Relaxed structures: Pnma Fe3C(010) on Pm-3m LaZn(111)

2 cells of Fe3C(010) on 2 of LaZn(111), with [100] along [10-1]; the film is strained by +2.2% and +0.8% in the plane and −1.7% along its normal. The learned potential PET-MAD placed the film on the substrate, for up to three pairs of terminations. DFT then relaxed up to 6 Å on each side of the interface, with the rest of the substrate held and the rest of the film rigid, and the same atoms of each slab alone.

The interface (16 C, 48 Fe, 12 La and 12 Zn atoms), relaxed in r2SCAN+rVV10:
88
Lattice="5.2841 0 0 0 9.1523 0 0 0 38.4" pbc="T T F"
La 2.635 4.564 7.25
La 5.277 9.14 7.25
Zn 5.278 3.041 8.143
Zn 2.636 7.617 8.143
La 2.64 1.522 9.258
La 5.282 6.099 9.258
Zn 5.281 -0.001 10.283
Zn 2.639 4.576 10.283
La 5.277 3.049 11.387
La 2.635 7.625 11.387
Zn 2.642 1.525 12.436
Zn 0 6.101 12.436
La 0 0 13.514
La 2.642 4.576 13.514
Zn 5.133 3.006 14.438
Zn 2.855 7.588 14.87
La 2.401 1.695 15.609
La 0.234 5.892 15.714
Zn 4.727 8.884 16.537
Zn 2.927 5.541 17.212
La 4.693 2.709 17.616
La 2.078 8.422 17.912
Zn 2.035 3.664 18.456
Zn 4.748 7.041 18.53
Fe 4.349 0.364 19.577
Fe 1.423 1.478 19.622
Fe 3.955 4.964 19.665
Fe 1.454 5.808 19.681
Fe 3.317 2.748 20.482
Fe 0.575 3.542 20.497
Fe 3.279 7.366 20.58
Fe 0.671 8.065 20.568
Fe 2.565 0.472 21.518
Fe 5.218 1.245 21.63
Fe 5.183 5.807 21.648
C 1.675 2.269 21.686
C 4.303 4.03 21.72
Fe 2.547 5.035 21.718
C 1.67 6.804 21.727
C 4.329 8.631 21.71
Fe 3.27 2.721 22.88
Fe 0.652 3.554 22.912
Fe 3.3 7.306 22.938
Fe 0.648 8.155 22.923
Fe 4.057 0.444 23.662
Fe 1.444 1.252 23.662
Fe 4.069 5.006 23.695
Fe 1.393 5.853 23.686
C 3.008 1.705 24.913
Fe 4.786 2.736 24.913
Fe 2.144 3.532 24.913
C 0.366 4.564 24.913
C 3.008 6.281 24.913
Fe 4.786 7.312 24.913
Fe 2.144 8.108 24.913
C 0.366 9.14 24.913
Fe 4.063 0.446 26.122
Fe 1.421 1.247 26.122
Fe 4.063 5.022 26.122
Fe 1.421 5.823 26.122
Fe 3.272 2.734 26.908
Fe 0.63 3.535 26.908
Fe 3.272 7.31 26.908
Fe 0.63 8.111 26.908
Fe 2.549 0.448 28.117
Fe 5.191 1.244 28.117
C 1.685 2.276 28.117
C 4.327 3.993 28.117
Fe 2.549 5.024 28.117
Fe 5.191 5.82 28.117
C 1.685 6.852 28.117
C 4.327 8.569 28.117
Fe 3.272 2.734 29.326
Fe 0.63 3.535 29.326
Fe 3.272 7.31 29.326
Fe 0.63 8.111 29.326
Fe 4.063 0.446 30.112
Fe 1.421 1.247 30.112
Fe 4.063 5.022 30.112
Fe 1.421 5.823 30.112
C 3.008 1.705 31.322
Fe 4.786 2.736 31.322
Fe 2.144 3.532 31.322
C 0.366 4.564 31.322
C 3.008 6.281 31.322
Fe 4.786 7.312 31.322
Fe 2.144 8.108 31.322
C 0.366 9.14 31.322

The strained slab of Pnma Fe3C(010) alone (16 C and 48 Fe atoms), relaxed in r2SCAN+rVV10:
64
Lattice="5.2841 0 0 0 9.1523 0 0 0 25.6" pbc="T T F"
Fe 3.957 0.395 6.988
Fe 1.314 1.317 6.988
Fe 3.957 4.972 6.988
Fe 1.314 5.893 6.988
Fe 3.221 2.76 7.784
Fe 0.579 3.528 7.784
Fe 3.221 7.336 7.784
Fe 0.579 8.104 7.784
Fe 2.48 0.474 8.915
Fe 5.122 1.238 8.916
Fe 2.48 5.05 8.915
Fe 5.122 5.815 8.916
C 1.601 2.252 9.022
C 4.244 4.037 9.022
C 1.601 6.828 9.022
C 4.244 8.613 9.022
Fe 3.19 2.733 10.183
Fe 0.548 3.556 10.183
Fe 3.19 7.309 10.183
Fe 0.548 8.132 10.183
Fe 3.985 0.445 10.966
Fe 1.343 1.267 10.966
Fe 3.985 5.021 10.966
Fe 1.343 5.843 10.966
C 2.93 1.714 12.195
Fe 4.708 2.746 12.195
Fe 2.066 3.542 12.195
C 0.288 4.574 12.195
C 2.93 6.291 12.195
Fe 4.708 7.322 12.195
Fe 2.066 8.118 12.195
C 0.288 9.15 12.195
Fe 3.985 0.456 13.405
Fe 1.343 1.256 13.405
Fe 3.985 5.032 13.405
Fe 1.343 5.832 13.405
Fe 3.194 2.744 14.191
Fe 0.552 3.544 14.191
Fe 3.194 7.32 14.191
Fe 0.552 8.121 14.191
Fe 2.471 0.458 15.4
Fe 5.113 1.254 15.4
C 1.607 2.286 15.4
C 4.249 4.003 15.4
Fe 2.471 5.034 15.4
Fe 5.113 5.83 15.4
C 1.607 6.862 15.4
C 4.249 8.579 15.4
Fe 3.194 2.744 16.609
Fe 0.552 3.544 16.609
Fe 3.194 7.32 16.609
Fe 0.552 8.121 16.609
Fe 3.985 0.456 17.395
Fe 1.343 1.256 17.395
Fe 3.985 5.032 17.395
Fe 1.343 5.832 17.395
C 2.93 1.714 18.605
Fe 4.708 2.746 18.605
Fe 2.066 3.542 18.605
C 0.288 4.574 18.605
C 2.93 6.291 18.605
Fe 4.708 7.322 18.605
Fe 2.066 8.118 18.605
C 0.288 9.15 18.605

The interface (16 C, 48 Fe, 12 La and 12 Zn atoms), relaxed in r2SCAN+rVV10:
88
Lattice="5.2841 0 0 0 9.1523 0 0 0 38.4" pbc="T T F"
La 2.635 4.564 7.078
La 5.277 9.14 7.078
Zn 5.278 3.041 7.971
Zn 2.636 7.617 7.971
La 2.64 1.522 9.086
La 5.282 6.099 9.086
Zn 5.281 -0.001 10.111
Zn 2.639 4.576 10.111
La 5.277 3.049 11.215
La 2.635 7.625 11.215
Zn 2.642 1.525 12.264
Zn 0 6.101 12.264
La 0 0 13.342
La 2.642 4.576 13.342
Zn 5.193 3.098 14.312
Zn 2.718 7.617 14.329
La 2.454 1.503 15.258
La 0.106 6.146 15.426
Zn 4.97 0.196 16.864
Zn 2.93 4.781 16.988
La 0.41 3.202 17.445
La 2.228 7.852 17.58
Zn 3.124 1.954 18.073
Zn 4.843 6.785 18.387
Fe 4.277 0.094 19.377
Fe 1.322 0.915 19.427
Fe 3.863 4.688 19.392
Fe 1.437 5.378 19.413
Fe 0.694 3.191 20.437
C 2.52 8.761 20.417
Fe 3.351 2.382 20.465
Fe 3.377 6.983 20.489
Fe 0.763 7.733 20.453
C 5.115 1.443 20.649
C 5.129 5.954 20.585
C 2.438 4.125 20.668
Fe 4.084 0.106 21.737
Fe 1.505 0.912 21.768
Fe 4.102 4.662 21.757
Fe 1.459 5.498 21.768
Fe 4.925 2.395 22.53
Fe 2.264 3.198 22.534
Fe 4.911 6.979 22.506
Fe 2.271 7.773 22.501
C 1.213 1.92 23.736
C 3.854 3.671 23.73
C 1.21 6.509 23.732
C 3.847 8.242 23.733
Fe 0.32 0.118 23.75
Fe 2.963 0.886 23.758
Fe 0.314 4.71 23.762
Fe 2.966 5.479 23.756
Fe 4.901 2.401 24.958
Fe 2.259 3.201 24.958
Fe 4.901 6.977 24.958
Fe 2.259 7.778 24.958
Fe 4.11 0.113 25.744
Fe 1.468 0.913 25.744
Fe 4.11 4.689 25.744
Fe 1.468 5.489 25.744
C 5.165 1.371 26.953
Fe 3.387 2.403 26.953
Fe 0.745 3.199 26.953
C 2.523 4.231 26.953
C 5.165 5.948 26.953
Fe 3.387 6.979 26.953
Fe 0.745 7.775 26.953
C 2.523 8.807 26.953
Fe 4.11 0.113 28.162
Fe 1.468 0.913 28.162
Fe 4.11 4.689 28.162
Fe 1.468 5.489 28.162
Fe 4.901 2.401 28.948
Fe 2.259 3.201 28.948
Fe 4.901 6.977 28.948
Fe 2.259 7.778 28.948
Fe 0.34 0.115 30.158
Fe 2.982 0.911 30.158
C 1.204 1.943 30.158
C 3.846 3.66 30.158
Fe 0.34 4.691 30.158
Fe 2.982 5.487 30.158
C 1.204 6.519 30.158
C 3.846 8.236 30.158
Fe 4.901 2.401 31.367
Fe 2.259 3.201 31.367
Fe 4.901 6.977 31.367
Fe 2.259 7.778 31.367

The strained slab of Pnma Fe3C(010) alone (16 C and 48 Fe atoms), relaxed in r2SCAN+rVV10:
64
Lattice="5.2841 0 0 0 9.1523 0 0 0 25.6" pbc="T T F"
Fe 4.014 0.144 6.909
Fe 1.37 0.89 6.909
Fe 4.014 4.72 6.909
Fe 1.37 5.466 6.909
Fe 3.35 2.409 7.888
Fe 0.709 3.202 7.888
Fe 3.35 6.985 7.888
Fe 0.709 7.778 7.888
C 5.096 1.463 7.979
C 2.455 4.148 7.978
C 5.096 6.039 7.979
C 2.455 8.724 7.978
Fe 4.114 0.103 9.222
Fe 1.473 0.931 9.222
Fe 4.114 4.679 9.222
Fe 1.473 5.507 9.222
Fe 4.883 2.403 9.963
Fe 2.241 3.207 9.963
Fe 4.883 6.979 9.963
Fe 2.241 7.783 9.963
Fe 0.297 0.133 11.218
Fe 2.939 0.9 11.219
C 1.186 1.936 11.191
C 3.828 3.674 11.192
Fe 0.297 4.709 11.218
Fe 2.939 5.476 11.219
C 1.186 6.512 11.191
C 3.828 8.25 11.192
Fe 4.879 2.405 12.407
Fe 2.237 3.205 12.407
Fe 4.879 6.981 12.407
Fe 2.237 7.781 12.407
Fe 4.088 0.116 13.193
Fe 1.446 0.917 13.193
Fe 4.088 4.692 13.193
Fe 1.446 5.493 13.193
C 5.143 1.375 14.402
Fe 3.365 2.407 14.402
Fe 0.723 3.203 14.402
C 2.501 4.234 14.402
C 5.143 5.951 14.402
Fe 3.365 6.983 14.402
Fe 0.723 7.779 14.402
C 2.501 8.81 14.402
Fe 4.088 0.116 15.612
Fe 1.446 0.917 15.612
Fe 4.088 4.692 15.612
Fe 1.446 5.493 15.612
Fe 4.879 2.405 16.398
Fe 2.237 3.205 16.398
Fe 4.879 6.981 16.398
Fe 2.237 7.781 16.398
Fe 0.318 0.119 17.607
Fe 2.96 0.915 17.607
C 1.182 1.946 17.607
C 3.824 3.663 17.607
Fe 0.318 4.695 17.607
Fe 2.96 5.491 17.607
C 1.182 6.522 17.607
C 3.824 8.239 17.607
Fe 4.879 2.405 18.816
Fe 2.237 3.205 18.816
Fe 4.879 6.981 18.816
Fe 2.237 7.781 18.816

The interface (16 C, 48 Fe, 12 La and 12 Zn atoms), relaxed in r2SCAN+rVV10:
88
Lattice="5.2841 0 0 0 9.1523 0 0 0 38.4" pbc="T T F"
Zn 5.278 3.044 7.08
Zn 2.636 7.62 7.08
La 2.636 1.517 7.633
La 5.278 6.093 7.633
Zn 2.635 4.568 8.675
Zn 5.277 9.145 8.675
La 5.278 3.049 9.982
La 2.636 7.625 9.982
Zn 2.642 1.527 10.896
Zn 0 6.103 10.896
La 0 0 12.016
La 2.642 4.576 12.016
Zn 0 3.051 13.094
Zn 2.642 7.627 13.094
La 5.274 6.103 14.239
La 2.64 1.521 14.257
Zn 2.619 4.553 15.007
Zn 5.278 9.123 15.063
La 5.265 2.96 16.449
La 2.642 7.705 16.467
Zn 0.069 6.166 17.729
Zn 2.528 1.579 17.853
La 2.747 4.676 18.011
La 5.145 0.047 18.182
Fe 1.435 7.21 19.646
Fe 1.19 2.727 19.775
Fe 3.867 6.812 19.78
Fe 3.834 2.42 19.869
Fe 2.738 0.142 20.418
Fe 0.279 5.146 20.449
Fe 2.871 4.653 20.746
Fe 0.273 0.707 20.799
Fe 5.028 7.602 21.699
C 3.996 1.323 21.843
Fe 4.907 3.1 21.848
C 4.06 5.875 21.805
Fe 2.339 6.938 21.808
Fe 2.267 2.335 21.881
C 1.356 4.086 21.89
C 1.401 8.688 21.942
Fe 3.003 0.05 22.98
Fe 0.368 5.437 22.992
Fe 0.38 0.869 23.12
Fe 3.034 4.624 23.09
Fe 3.833 6.96 23.809
Fe 1.168 7.735 23.837
Fe 3.778 2.334 23.866
Fe 1.108 3.206 23.864
Fe 4.521 0.079 25.067
Fe 1.879 0.875 25.067
C 0.101 1.907 25.067
C 2.743 3.624 25.067
Fe 4.521 4.655 25.067
Fe 1.879 5.452 25.067
C 0.101 6.483 25.067
C 2.743 8.2 25.067
Fe 3.798 2.365 26.276
Fe 1.156 3.166 26.276
Fe 3.798 6.941 26.276
Fe 1.156 7.742 26.276
Fe 3.007 0.077 27.062
Fe 0.365 0.878 27.062
Fe 3.007 4.653 27.062
Fe 0.365 5.454 27.062
C 4.062 1.336 28.271
Fe 2.284 2.367 28.271
Fe 4.926 3.163 28.271
C 1.42 4.195 28.271
C 4.062 5.912 28.271
Fe 2.284 6.944 28.271
Fe 4.926 7.74 28.271
C 1.42 8.771 28.271
Fe 3.007 0.077 29.481
Fe 0.365 0.878 29.481
Fe 3.007 4.653 29.481
Fe 0.365 5.454 29.481
Fe 3.798 2.365 30.267
Fe 1.156 3.166 30.267
Fe 3.798 6.941 30.267
Fe 1.156 7.742 30.267
Fe 4.521 0.079 31.476
Fe 1.879 0.875 31.476
C 0.101 1.907 31.476
C 2.743 3.624 31.476
Fe 4.521 4.655 31.476
Fe 1.879 5.452 31.476
C 0.101 6.483 31.476
C 2.743 8.2 31.476
